Relaxed point defects in Cd5Zn7S4Se8 (P1)

Each is one defect in a periodic cell, named by the atoms that it adds and removes. Nearby atoms may have rearranged, and its site needn't be the most stable one. Unless it was free, the lattice is the bulk crystal's, which may come from another functional.

One S vacancy (Cd10S7Se16Zn14, charge +2), relaxed in r2SCAN:
47
Lattice="0.0032 7.0691 6.6812 -0.011 -7.0722 6.6846 12.181 0.0123 -0.0072" pbc="T T T"
Cd 12.111 -0.058 0.104
Se 8.292 -0.089 2.393
Se 3.914 -0.084 2.605
S 12.162 0.106 2.636
Cd 6.115 1.224 2.774
Zn 4.066 -2.428 3.314
Zn 8.128 -2.359 3.301
Zn 1.913 1.205 3.263
Zn 10.213 1.19 3.262
Cd -0.002 -2.34 3.441
Se 1.943 1.345 5.713
Se 9.974 1.342 5.72
Se 1.917 -5.795 5.754
Se 10.089 -5.788 5.751
Se 3.961 -2.521 5.751
Se 8.264 -2.298 5.759
Se 3.925 4.569 5.752
Se 8.305 4.808 5.753
S 6.21 -5.956 5.989
S 12.161 -2.408 5.984
S 12.157 4.615 5.96
Zn 10.237 -3.532 6.649
Zn 1.9 -3.553 6.654
Cd 12.075 0.034 6.718
Zn 1.901 3.564 6.723
Zn 10.223 3.585 6.712
Cd 6.167 -3.515 6.768
Cd 3.582 -0.242 6.832
Zn 8.636 -0.233 6.833
Cd 6.145 4.08 6.911
Se 2.109 -3.59 9.098
Se 10.056 -3.593 9.105
Se 2.115 3.462 9.133
Se 10.061 3.471 9.134
Se 8.252 -0.071 9.161
S 6.103 -3.369 9.324
S 12.167 0.111 9.266
Se 3.967 -0.054 9.357
S 6.115 3.683 9.359
Zn 4.065 -2.439 9.993
Zn 8.121 -2.396 9.985
Zn 1.905 1.182 10.003
Zn 10.237 1.18 9.996
Cd -0.008 -2.328 10.098
Cd 6.148 1.241 10.107
Cd 4.001 0.001 13.293
Zn 8.194 0.049 13.273

One S vacancy (Cd10S7Se16Zn14, charge -2), relaxed in r2SCAN:
47
Lattice="0.0032 7.0691 6.6812 -0.011 -7.0722 6.6846 12.181 0.0123 -0.0072" pbc="T T T"
Cd 12.16 0.004 0.04
Se 8.309 -0.113 2.363
S 0.038 0.099 2.612
Se 4.076 0.013 2.706
Zn 8.115 -2.382 3.311
Zn 2.002 1.176 3.341
Zn 10.209 1.15 3.273
Cd 0 -2.372 3.374
Zn 4.128 -2.344 3.454
Cd 6.328 0.885 4.133
Se 10.032 -5.883 5.685
Se 2.002 -5.693 5.749
Se 10.022 1.255 5.734
Se 3.827 4.782 5.741
Se 8.268 -2.388 5.775
Se 2.005 1.272 5.781
Se 8.041 4.687 5.761
S 6.243 -5.924 5.943
S 12.159 -2.451 5.943
Se 4.021 -2.156 5.896
S 12.092 4.629 5.958
Zn 7.833 0.043 6.124
Zn 10.206 -3.586 6.627
Zn 2.033 -3.395 6.628
Zn 1.906 3.554 6.611
Zn 10.076 3.581 6.579
Zn 8.127 6.993 6.618
Cd 12.116 -0.01 6.733
Cd 4.608 0.74 6.666
Cd 4.101 -6.975 6.759
Cd 5.804 3.182 6.786
Cd 6.09 -3.532 6.858
Se 8.131 -0.088 8.888
Se 2.116 -3.601 9.098
Se 10.024 -3.598 9.103
Se 10.056 3.435 9.07
Se 2.171 3.497 9.11
Se 3.981 -0.09 9.236
S 12.168 0.116 9.298
S 6.072 -3.611 9.433
S 6.101 3.725 9.384
Zn 7.972 -2.353 9.947
Zn 10.088 1.089 9.869
Zn 4.133 -2.427 9.998
Zn 2.007 1.17 9.963
Cd 12.169 -2.346 10.068
Cd 6.134 1.252 10.072

One S vacancy (Cd10S7Se16Zn14, charge -1, atomic moments summing to 0.5 μB), relaxed in r2SCAN:
47
Lattice="0.0032 7.0691 6.6812 -0.011 -7.0722 6.6846 12.181 0.0123 -0.0072" pbc="T T T"
Cd 12.155 0.017 0.034
Cd 4.103 0.051 0.1
Se 8.215 -0.064 2.456
S 0.022 0.117 2.611
Se 4.082 0.006 2.727
Zn 8.067 -2.392 3.27
Zn 1.998 1.178 3.343
Zn 10.198 1.16 3.27
Zn 4.125 -2.379 3.386
Cd 12.17 -2.334 3.376
Cd 6.285 1.056 4.126
Se 10.006 -5.861 5.72
Se 2.022 -5.726 5.736
Se 8.205 -2.353 5.748
Se 10.007 1.265 5.738
Se 3.876 4.722 5.741
Se 4.033 -2.223 5.846
Se 2.039 1.265 5.792
Se 8.071 4.72 5.782
S 12.154 -2.45 5.947
S 6.216 -5.933 5.959
S 12.105 4.631 5.952
Zn 7.913 0.035 6.335
Cd 4.609 0.503 6.538
Zn 10.177 -3.548 6.617
Zn 2.017 -3.428 6.624
Zn 1.906 3.552 6.615
Zn 10.098 3.587 6.595
Cd 12.125 -0.009 6.735
Cd 5.897 3.164 6.671
Zn 8.096 7.03 6.677
Cd 6.09 -3.559 6.881
Se 8.153 -0.069 8.937
Se 2.125 -3.598 9.093
Se 10.022 -3.589 9.096
Se 2.146 3.502 9.104
Se 10.044 3.462 9.08
Se 4.003 -0.063 9.166
S 12.169 0.126 9.298
S 6.082 3.658 9.268
S 6.091 -3.581 9.454
Zn 10.123 1.129 9.903
Zn 2.007 1.176 9.944
Zn 4.125 -2.403 9.976
Zn 8.016 -2.347 9.966
Cd 12.171 -2.339 10.062
Cd 6.127 1.235 10.109

One Se vacancy (Cd10S8Se15Zn14, charge +2), relaxed in r2SCAN:
47
Lattice="0.0032 7.0691 6.6812 -0.011 -7.0722 6.6846 12.181 0.0123 -0.0072" pbc="T T T"
Cd 12.066 -0.022 0.082
Se 8.306 -0.057 2.398
Se 3.963 -0.051 2.633
S 12.145 0.126 2.611
Zn 8.129 -2.309 3.295
Zn 1.897 1.172 3.284
Zn 10.207 1.217 3.305
Zn 4.085 -2.421 3.365
Cd 12.122 -2.289 3.399
Cd 6.234 1.189 3.36
Se 10.04 -5.771 5.721
Se 10.052 1.303 5.747
Se 1.961 -5.806 5.762
Se 3.96 -2.529 5.809
Se 8.262 -2.251 5.752
Se 1.906 1.304 5.754
Se 3.943 4.604 5.774
Se 8.264 4.826 5.78
S 6.252 1.158 5.941
S 6.224 -5.944 5.971
S 12.154 -2.456 5.953
Cd 4.091 0.018 6.035
S 12.144 4.633 5.99
Zn 1.897 -3.532 6.649
Zn 10.188 -3.502 6.644
Zn 8.165 0.03 6.595
Cd 12.061 -0.05 6.732
Zn 1.903 3.56 6.65
Zn 10.183 3.567 6.659
Cd 6.209 -3.52 6.771
Cd 6.183 3.563 6.755
Se 2.065 -3.59 9.106
Se 10.04 -3.577 9.1
Se 8.233 -0.125 9.058
Se 2.123 3.508 9.098
Se 10.041 3.454 9.112
S 6.139 -3.419 9.307
S 12.141 0.078 9.28
S 6.107 3.744 9.296
Zn 10.164 1.14 9.949
Zn 8.119 -2.38 10.045
Zn 1.47 1.495 10.139
Zn 4.104 -3.008 10.161
Cd 12.122 -2.346 10.152
Cd 6.657 1.522 10.245
Cd 4.089 0.012 13.339
Zn 8.172 0.034 13.324

One Se vacancy (Cd10S8Se15Zn14, charge -2), loosely relaxed in r2SCAN:
47
Lattice="0.0032 7.0691 6.6812 -0.011 -7.0722 6.6846 12.181 0.0123 -0.0072" pbc="T T T"
Cd 12.106 -0.032 0.124
Se 8.236 -0.08 2.38
Se 3.968 -0.001 2.604
S 0.009 0.187 2.685
Zn 4.092 -2.353 3.292
Zn 8.04 -2.406 3.254
Zn 10.165 1.194 3.286
Cd 12.125 -2.262 3.409
Zn 1.999 1.224 3.464
Cd 6.155 1.141 3.559
Se 3.983 4.697 5.489
Se 10.042 -5.813 5.739
Se 3.928 -2.427 5.728
Se 8.214 -2.268 5.741
Se 8.226 4.761 5.735
S 6.164 -5.999 5.756
Se 1.915 -5.8 5.774
Se 10.067 1.251 5.761
Se 2.257 1.204 5.903
S 12.159 4.622 5.916
S 12.159 -2.421 5.972
S 6.127 1.008 6.101
Zn 2.006 3.549 6.506
Zn 10.172 -3.5 6.604
Zn 10.185 3.559 6.626
Cd 6.099 -3.641 6.686
Zn 1.955 -3.543 6.664
Cd 0.068 0.044 6.74
Zn 8.14 0.023 6.743
Cd 6.054 3.503 6.7
Cd 4.442 -0.435 7.644
Se 2.06 3.694 9.002
Se 2.166 -3.593 9.124
Se 10.107 -3.567 9.088
Se 10.053 3.461 9.099
Se 8.171 -0.009 9.17
S 6.242 -3.572 9.266
S 0.173 0.216 9.311
S 6.048 3.665 9.254
Zn 4.293 -2.222 9.577
Zn 8.122 -2.32 9.905
Zn 10.221 1.099 9.921
Cd 0.064 -2.25 10.03
Cd 4.882 1.266 10.047
Zn 2.26 1.391 9.956
Zn 8.07 0.016 13.233
Cd 4.066 -0.01 13.351

One Se vacancy (Cd10S8Se15Zn14, charge -1, atomic moments summing to 0.5 μB), relaxed in r2SCAN:
47
Lattice="0.0032 7.0691 6.6812 -0.011 -7.0722 6.6846 12.181 0.0123 -0.0072" pbc="T T T"
Cd 12.167 -0.008 0.074
Se 8.215 -0.067 2.38
Se 3.974 -0.019 2.625
S 0.017 0.178 2.654
Zn 8.05 -2.394 3.26
Zn 10.161 1.193 3.268
Zn 4.13 -2.351 3.372
Cd 12.16 -2.281 3.386
Zn 1.999 1.196 3.46
Cd 6.154 1.198 3.546
Se 3.98 4.67 5.54
S 6.166 -5.992 5.74
Se 2.022 -5.801 5.696
Se 10.056 -5.808 5.746
Se 8.231 -2.249 5.74
Se 10.041 1.257 5.747
Se 8.235 4.777 5.739
Se 3.946 -2.345 5.832
Se 2.204 1.189 5.925
S 0.005 4.609 5.947
S 12.173 -2.44 5.953
S 6.088 1.036 6.088
Zn 1.969 -3.54 6.636
Zn 10.18 -3.49 6.605
Zn 2.011 3.541 6.556
Zn 10.199 3.561 6.614
Cd 6.125 -3.617 6.659
Cd -0.004 0.01 6.735
Zn 8.094 0.048 6.705
Cd 6.09 3.513 6.736
Cd 4.122 7.04 6.693
Cd 4.153 -0.196 7.589
Se 2.144 -3.607 9.114
Se 10.075 -3.555 9.087
Se 10.058 3.477 9.087
Se 2.142 3.62 9.052
S 6.188 -3.498 9.243
Se 8.1 0.013 9.16
S 0.1 0.175 9.304
S 6.052 3.626 9.305
Zn 4.212 -2.29 9.684
Zn 8.099 -2.31 9.925
Cd 5.353 1.04 9.887
Zn 10.172 1.147 9.945
Zn 2.159 1.321 9.905
Cd 0.035 -2.288 10.055
Zn 8.081 0.026 13.241

One Cd vacancy (Cd9S8Se16Zn14, charge -2), loosely relaxed in r2SCAN:
47
Lattice="0.0032 7.0691 6.6812 -0.011 -7.0722 6.6846 12.181 0.0123 -0.0072" pbc="T T T"
Cd 0.103 0.022 0.036
Se 3.941 -0.075 2.391
Se 8.226 -0.048 2.424
S 12.17 0.122 2.616
Zn 8.05 -2.352 3.286
Zn 4.081 -2.297 3.303
Zn 2.047 1.11 3.28
Cd 6.002 1.172 3.344
Zn 10.186 1.156 3.289
Cd 0.028 -2.343 3.383
Se 1.989 1.289 5.742
Se 2.205 -5.889 5.825
Se 10.088 -5.807 5.775
Se 3.951 -2.46 5.758
Se 8.215 -2.258 5.771
Se 10.062 1.273 5.766
Se 3.923 4.846 5.811
Se 8.236 4.812 5.772
S 6.215 1.165 5.919
S 6.109 -6.043 6.019
S 12.171 -2.458 5.958
S 12.168 4.622 5.98
Zn 8.077 -6.981 6.608
Zn 1.943 -3.649 6.61
Zn 10.181 -3.496 6.621
Zn 8.108 0.052 6.64
Zn 2.046 3.587 6.607
Zn 10.184 3.585 6.637
Cd 6.119 -3.663 6.74
Cd 4.093 -0.007 6.665
Cd 6.009 3.614 6.71
Cd 12.151 -0.027 6.768
Se 2.111 -3.621 9.103
Se 10.044 -3.589 9.108
Se 8.203 -0.053 9.113
Se 2.134 3.445 9.103
Se 10.043 3.479 9.117
S 6.079 -3.405 9.313
Se 3.945 -0.072 9.272
S 12.167 0.118 9.325
S 6.081 3.66 9.3
Zn 8.061 -2.369 9.991
Zn 10.173 1.16 9.99
Cd 0.022 -2.36 10.11
Zn 4.065 -2.427 10.102
Zn 1.956 1.186 10.12
Cd 6.08 1.233 10.214

One interstitial S atom (Cd10S9Se16Zn14, charge -2), loosely relaxed in r2SCAN:
49
Lattice="0.0032 7.0691 6.6812 -0.011 -7.0722 6.6846 12.181 0.0123 -0.0072" pbc="T T T"
Zn 8.172 0.01 0.045
Se 3.999 -0.241 2.518
Se 8.221 0.048 2.488
S 12.06 -0.087 2.579
Zn 4.182 -2.555 3.224
Zn 8.135 -2.243 3.295
Zn 10.243 1.199 3.309
Cd 12.173 -2.513 3.37
Zn 1.9 0.698 3.403
Cd 5.992 1.285 3.359
Se 4.034 -2.528 5.618
Se 3.911 4.641 5.594
Se 1.961 -5.684 5.722
Se 8.246 4.82 5.74
Se 10.012 -5.781 5.822
Se 8.243 -2.217 5.762
Se 1.986 1.225 5.769
Se 10.146 1.255 5.77
S 12.081 -2.511 5.887
S 6.174 1.107 5.909
S 12.174 4.637 5.859
S 6.274 -5.923 6.1
Zn 1.945 3.53 6.532
Zn 8.146 0.115 6.593
Cd 6.09 3.537 6.628
Zn 10.218 3.573 6.558
Zn 10.152 -3.488 6.672
Cd 0.016 7.046 6.697
Cd 6.151 -3.484 6.792
Zn 1.954 -3.369 6.868
Cd 0.04 -0.136 6.936
Cd 4.044 -0.079 6.864
S 2.155 -1.398 8.188
Se 2.144 3.435 9
Se 9.981 3.497 9.04
Se 10.078 -3.548 9.139
Se 8.268 -0.059 9.065
Se 2.108 -4.225 9.23
S 6.247 3.743 9.177
S 6.004 -3.318 9.318
Se 4.349 0.293 9.541
S 12.035 0.273 9.468
Zn 3.805 -2.27 9.726
Cd 0.251 -2.36 9.915
Zn 2.033 1.118 9.933
Zn 8.052 -2.343 9.951
Zn 10.094 1.255 10.047
Cd 6.47 1.466 10.27
Cd 4.024 0.024 13.224

One interstitial S atom (Cd10S9Se16Zn14, charge -1, atomic moments summing to 0.7 μB), loosely relaxed in r2SCAN:
49
Lattice="0.0032 7.0691 6.6812 -0.011 -7.0722 6.6846 12.181 0.0123 -0.0072" pbc="T T T"
Zn 8.165 0.015 0.008
Cd 12.156 -0.016 0.027
Se 3.981 -0.175 2.532
Se 8.219 0.046 2.457
S 12.054 -0.045 2.591
Zn 4.174 -2.506 3.218
Zn 8.136 -2.238 3.293
Zn 10.212 1.215 3.316
Cd 12.154 -2.477 3.368
Zn 1.882 0.695 3.416
Cd 6.03 1.289 3.368
Se 4.035 -2.53 5.62
Se 3.919 4.634 5.629
Se 1.955 -5.72 5.747
Se 8.26 4.82 5.733
Se 10.021 -5.783 5.795
Se 8.254 -2.224 5.755
Se 2.006 1.187 5.795
Se 10.141 1.257 5.771
S 12.106 -2.507 5.895
S 6.2 1.11 5.911
S 12.173 4.626 5.903
S 6.264 -5.929 6.029
Zn 8.159 0.095 6.602
Zn 1.945 3.522 6.552
Cd 6.12 3.538 6.631
Zn 10.208 3.562 6.584
Zn 10.163 -3.498 6.651
Cd 6.171 -3.502 6.765
Zn 1.959 -3.446 6.763
Cd 4.104 -0.107 6.814
Cd 0.008 -0.145 6.908
S 2.203 -1.582 8.272
Se 2.137 3.478 9.013
Se 10.062 -3.552 9.116
Se 8.259 -0.046 9.072
Se 9.985 3.497 9.052
S 6.229 3.776 9.175
Se 2.078 -4.138 9.265
S 6.028 -3.323 9.296
S 12.072 0.249 9.435
Se 4.254 0.3 9.48
Zn 3.934 -2.268 9.815
Cd 0.134 -2.351 10.002
Zn 8.065 -2.332 9.952
Zn 1.988 1.199 9.966
Zn 10.119 1.247 10.023
Cd 6.418 1.478 10.199
Cd 4.05 0.019 13.244

One interstitial Se atom (Cd10S8Se17Zn14, charge -2), loosely relaxed in r2SCAN:
49
Lattice="0.0032 7.0691 6.6812 -0.011 -7.0722 6.6846 12.181 0.0123 -0.0072" pbc="T T T"
Cd 12.037 0.328 0.306
Se 8.366 -0.049 2.42
Se 3.909 -0.097 2.617
S 12.151 0.309 2.857
Cd 0.051 -2.364 3.214
Zn 8.055 -2.326 3.198
Zn 4.124 -2.462 3.273
Cd 6.187 1.051 3.342
Zn 1.94 1.312 3.394
Zn 10.537 1.702 3.635
Se 12.015 3.39 4.774
Se 1.947 -5.878 5.721
Se 9.983 -5.873 5.653
Se 4.056 -2.553 5.711
Se 8.107 -2.328 5.665
Se 3.914 4.498 5.739
S 12.158 -2.499 5.824
Se 2.145 1.169 5.843
Se 8.315 4.742 5.757
S 6.179 1.047 5.909
Se 9.835 1.196 5.937
S 6.172 -6.06 5.969
Zn 10.108 -3.539 6.35
Zn 1.985 -3.573 6.452
Cd 12.072 -0.005 6.479
Zn 1.789 3.537 6.602
Cd 4.139 -0.155 6.743
Zn 8.019 -0.12 6.671
Cd 6.182 3.463 6.671
Zn 10.436 3.704 6.654
Cd 4.016 6.947 6.674
Zn 8.125 7.01 6.688
Cd 6.169 -3.677 6.837
S 0.147 4.987 7.344
Se 9.815 -3.575 8.774
Se 2.221 -3.623 8.879
Se 8.127 -0.133 9.123
S 12.153 0.233 9.091
Se 2.305 3.271 9.165
Se 9.931 3.386 9.163
S 6.109 3.641 9.217
S 6.09 -3.516 9.365
Cd 12.086 -2.201 9.441
Se 4.011 -0.168 9.357
Zn 10.122 1.1 9.882
Zn 4.082 -2.521 9.981
Zn 8.059 -2.404 9.99
Zn 1.97 1.054 9.975
Cd 6.116 1.26 10.117

One interstitial Se atom (Cd10S8Se17Zn14, charge -1, atomic moments summing to 0.7 μB), loosely relaxed in r2SCAN:
49
Lattice="0.0032 7.0691 6.6812 -0.011 -7.0722 6.6846 12.181 0.0123 -0.0072" pbc="T T T"
Se 8.301 -0.078 2.419
Se 3.902 -0.074 2.628
S 12.163 0.281 2.815
Cd 0.006 -2.359 3.19
Zn 4.137 -2.421 3.302
Zn 8.052 -2.369 3.256
Cd 6.145 1.108 3.376
Zn 1.941 1.336 3.416
Zn 10.199 1.337 3.425
Se 12.046 3.472 4.849
Se 1.999 -5.852 5.706
Se 10.016 -5.862 5.671
Se 4.049 -2.529 5.727
Se 8.132 -2.336 5.705
Se 8.279 4.754 5.744
S 12.151 -2.488 5.828
Se 3.929 4.536 5.751
S 6.205 1.066 5.928
Se 2.153 1.195 5.852
Se 9.863 1.169 5.85
S 6.214 -6.041 5.969
Zn 10.126 -3.541 6.413
Zn 1.975 -3.551 6.455
Cd 12.107 -0.007 6.497
Zn 10.263 3.586 6.626
Cd 4.16 -0.135 6.74
Zn 8.038 -0.113 6.679
Zn 1.906 3.521 6.702
Cd 6.167 3.477 6.697
Cd 4.067 6.984 6.689
Zn 8.164 7.026 6.655
Cd 6.152 -3.665 6.835
Cd 12.1 -6.757 6.934
S 0.071 4.92 7.158
Se 9.882 -3.628 8.848
Se 2.225 -3.613 8.891
Se 8.165 -0.133 9.124
S 12.161 0.24 9.096
Se 9.935 3.387 9.149
Se 2.261 3.351 9.2
S 6.101 3.646 9.241
S 6.091 -3.488 9.36
Cd 12.135 -2.198 9.435
Se 4.01 -0.132 9.351
Zn 10.142 1.102 9.905
Zn 4.086 -2.481 9.994
Zn 8.079 -2.416 9.972
Zn 1.975 1.085 9.959
Cd 6.137 1.252 10.116

One interstitial Cd atom (Cd11S8Se16Zn14, charge +2), relaxed in r2SCAN:
49
Lattice="0.0032 7.0691 6.6812 -0.011 -7.0722 6.6846 12.181 0.0123 -0.0072" pbc="T T T"
Se 8.408 -0.198 2.342
S 12.11 0.034 2.591
Se 3.988 -0.035 2.657
Zn 1.799 1.09 3.227
Cd 6.451 1.111 3.218
Zn 8.119 -2.436 3.336
Zn 10.213 1.185 3.29
Zn 4.095 -2.438 3.358
Cd 12.134 -2.396 3.429
Cd 4.1 2.243 4.501
Se 10.043 -5.792 5.706
Se 10.031 1.276 5.732
Se 8.275 4.795 5.717
Se 1.933 -5.845 5.763
Se 3.951 -2.531 5.789
Se 8.239 -2.271 5.772
Se 1.923 1.233 5.772
Se 3.943 4.626 5.802
S 6.161 1.153 5.874
S 6.252 -5.961 5.969
S 12.165 -2.494 5.981
S 12.14 4.595 5.959
Zn 10.178 -3.534 6.632
Zn 8.149 0.007 6.616
Zn 10.181 3.55 6.648
Cd 4.083 -6.933 6.684
Zn 1.926 -3.59 6.652
Cd 4.069 -0.134 6.744
Zn 1.858 3.544 6.73
Cd 12.061 7.011 6.725
Cd 6.177 -3.554 6.764
Cd 11.964 -0.125 6.804
Cd 6.255 3.585 6.834
Se 2.12 -3.618 9.139
Se 10.025 -3.619 9.085
Se 8.208 -0.095 9.062
Se 10.042 3.421 9.093
Se 2.122 3.48 9.14
S 6.048 -3.434 9.34
Se 3.963 0.05 9.327
S 12.16 0.081 9.307
S 6.103 3.68 9.341
Zn 4.067 -2.234 9.946
Zn 10.169 1.13 9.942
Zn 8.084 -2.383 9.956
Zn 1.888 1.195 9.998
Cd 12.123 -2.355 10.102
Cd 6.207 1.251 10.113
Zn 8.183 0 13.262

One interstitial Zn atom (Cd10S8Se16Zn15, charge +2), relaxed in r2SCAN:
49
Lattice="0.0032 7.0691 6.6812 -0.011 -7.0722 6.6846 12.181 0.0123 -0.0072" pbc="T T T"
Zn 8.238 0.013 0.008
Cd 11.961 -0.103 0.16
Se 8.224 -0.043 2.422
S 12.142 0.122 2.648
Se 3.952 -0.034 2.702
Zn 4.078 -2.398 3.271
Zn 8.089 -2.349 3.266
Zn 1.903 1.183 3.317
Zn 10.17 1.193 3.313
Cd 12.141 -2.329 3.405
Cd 6.162 1.25 3.412
Zn 4.13 -4.808 5.603
Se 10.037 -5.754 5.75
Se 8.321 -2.203 5.721
Se 3.953 4.449 5.736
Se 1.975 -5.81 5.776
Se 3.952 -2.445 5.787
Se 1.939 1.226 5.764
Se 10.053 1.314 5.754
Se 8.241 4.842 5.785
S 6.253 1.11 5.948
S 6.104 -5.878 5.958
S 12.119 -2.425 5.958
S 12.168 4.619 5.974
Zn 10.186 -3.487 6.682
Zn 8.181 0.06 6.654
Zn 1.898 3.483 6.675
Zn 10.187 3.577 6.65
Zn 1.8 -3.463 6.752
Cd 12.058 -0.021 6.791
Cd 4.093 0.205 6.762
Cd 6.206 3.508 6.777
Cd 4.059 6.739 6.833
Cd 6.377 -3.362 6.893
Se 2.093 -3.603 9.142
Se 10.023 -3.592 9.119
Se 8.277 -0.085 9.103
Se 2.105 3.474 9.127
Se 10.036 3.486 9.101
S 12.139 0.107 9.329
S 6.094 3.677 9.327
S 6.106 -3.378 9.364
Se 3.949 -0.055 9.363
Zn 1.891 1.176 9.939
Zn 4.072 -2.426 9.98
Zn 8.109 -2.349 10.027
Cd 6.215 1.211 9.997
Zn 10.186 1.198 9.967
Cd 12.135 -2.331 10.106

Cd in place of one S atom (Cd11S7Se16Zn14, charge +4), loosely relaxed in r2SCAN:
48
Lattice="0.0032 7.0691 6.6812 -0.011 -7.0722 6.6846 12.181 0.0123 -0.0072" pbc="T T T"
Zn 8.309 0.031 0.026
Cd 3.886 -0.018 0.085
Se 8.319 -0.133 2.47
S 12.174 0.146 2.564
Se 3.922 -0.11 2.718
Cd 6.137 1.19 2.832
Zn 1.903 1.229 3.241
Zn 10.238 1.197 3.25
Zn 4.061 -2.484 3.274
Zn 8.16 -2.428 3.258
Cd 0.007 -2.271 3.407
Se 1.941 -5.801 5.661
Se 10.064 -5.777 5.699
Se 4.011 -2.613 5.716
Se 8.233 -2.352 5.723
Se 1.891 1.379 5.687
Se 9.976 1.356 5.7
Se 3.868 4.63 5.704
Se 8.365 4.858 5.722
S 12.163 -2.415 5.937
S 12.153 4.635 5.905
S 6.207 -5.999 6.4
Zn 1.891 -3.57 6.601
Zn 10.254 -3.537 6.615
Cd 3.503 -0.302 6.617
Zn 8.675 -0.278 6.725
Cd 12.065 0.009 6.688
Zn 1.866 3.586 6.694
Zn 10.258 3.59 6.683
Cd 6.136 4.222 6.736
Cd 12.117 7.033 6.715
Cd 6.184 -3.451 6.908
Cd 6.106 1.146 7.877
Se 2.135 -3.577 9.038
Se 10.054 -3.589 9.06
Se 8.185 -0.025 9.121
Se 2.101 3.489 9.088
Se 10.102 3.481 9.093
Se 4.06 0.018 9.249
S 12.165 0.09 9.222
S 6.122 3.522 9.24
S 6.107 -3.383 9.426
Zn 1.852 1.24 9.92
Zn 4.066 -2.442 9.953
Zn 8.137 -2.435 9.973
Zn 10.301 1.238 9.961
Cd 0.005 -2.354 10.052
Cd 6.109 1.301 10.71

Cd in place of one S atom (Cd11S7Se16Zn14, charge -2), relaxed in r2SCAN:
48
Lattice="0.0032 7.0691 6.6812 -0.011 -7.0722 6.6846 12.181 0.0123 -0.0072" pbc="T T T"
Cd 12.168 -0.051 0.142
Se 8.396 -0.141 2.251
Se 3.941 -0.016 2.54
S 0.024 0.12 2.694
Cd 6.199 1.327 3.109
Zn 8.124 -2.329 3.274
Zn 10.183 1.168 3.336
Zn 4.048 -2.309 3.428
Cd 12.151 -2.338 3.417
Zn 1.987 1.198 3.398
Cd 7.168 1.45 5.528
Se 10.122 -5.863 5.734
Se 8.389 -2.406 5.726
Se 3.816 4.718 5.694
Se 1.921 -5.698 5.765
Se 3.868 -2.216 5.836
Se 2.172 1.215 5.83
Se 9.974 1.233 5.779
Se 8.055 4.649 5.83
S 6.251 -5.972 5.994
S 12.145 -2.415 5.981
S 12.118 4.612 5.963
Cd 6.073 -3.49 6.498
Zn 1.902 3.501 6.594
Zn 10.121 3.549 6.562
Zn 10.245 -3.599 6.68
Zn 1.95 -3.432 6.654
Cd 12.168 0.054 6.697
Cd 4.818 0.386 6.825
Cd 5.562 3.153 7.014
Zn 7.212 -0.711 7.065
Se 2.08 -3.597 9.118
Se 10.023 -3.599 9.138
S 6.053 -3.218 9.068
Se 2.12 3.526 9.091
Se 10.062 3.46 9.067
Se 8.254 -0.093 9.255
S -0.003 0.118 9.281
Se 3.899 -0.012 9.368
S 6.07 3.763 9.53
Zn 4.067 -2.375 9.943
Zn 1.923 1.24 9.998
Zn 10.22 1.182 9.96
Zn 8.02 -2.405 10.085
Cd 12.152 -2.307 10.085
Cd 6.12 1.255 10.12
Zn 8.21 -0.104 13.2
Cd 4.038 0.057 13.281

Cd in place of one S atom (Cd11S7Se16Zn14, charge +3, atomic moments summing to 0.5 μB), relaxed in r2SCAN:
48
Lattice="0.0032 7.0691 6.6812 -0.011 -7.0722 6.6846 12.181 0.0123 -0.0072" pbc="T T T"
Cd 3.945 -0.004 0.051
Cd 12.119 -0.029 0.059
Se 8.301 -0.114 2.459
S 12.168 0.131 2.592
Se 3.918 -0.104 2.695
Cd 6.127 1.203 2.859
Zn 4.08 -2.477 3.301
Zn 8.131 -2.407 3.275
Zn 1.905 1.222 3.257
Zn 10.225 1.195 3.259
Cd 0.006 -2.3 3.416
Se 1.946 -5.785 5.696
Se 10.057 -5.787 5.73
Se 3.984 -2.557 5.741
Se 8.241 -2.324 5.742
Se 10.009 1.346 5.716
Se 1.886 1.364 5.702
Se 3.885 4.631 5.711
Se 8.318 4.834 5.747
S 12.151 4.637 5.938
S 12.153 -2.425 5.953
S 6.206 -5.97 6.262
Zn 1.894 -3.546 6.632
Zn 10.234 -3.536 6.636
Cd 3.664 -0.186 6.609
Zn 8.235 -7.043 6.69
Zn 8.601 -0.219 6.741
Cd 12.08 -0.01 6.73
Zn 1.887 3.584 6.69
Zn 10.234 3.594 6.687
Cd 6.123 3.993 6.747
Cd 6.168 -3.467 6.857
Cd 6.145 1.106 7.554
Se 2.123 -3.579 9.068
Se 10.051 -3.585 9.087
Se 2.114 3.482 9.099
Se 10.082 3.483 9.109
Se 8.2 -0.032 9.157
Se 4.046 -0.004 9.274
S 12.169 0.101 9.264
S 6.121 3.575 9.298
S 6.106 -3.378 9.391
Zn 1.9 1.214 9.941
Zn 4.067 -2.424 9.954
Zn 8.128 -2.414 9.989
Zn 10.273 1.225 9.984
Cd 0 -2.347 10.082
Cd 6.125 1.261 10.52
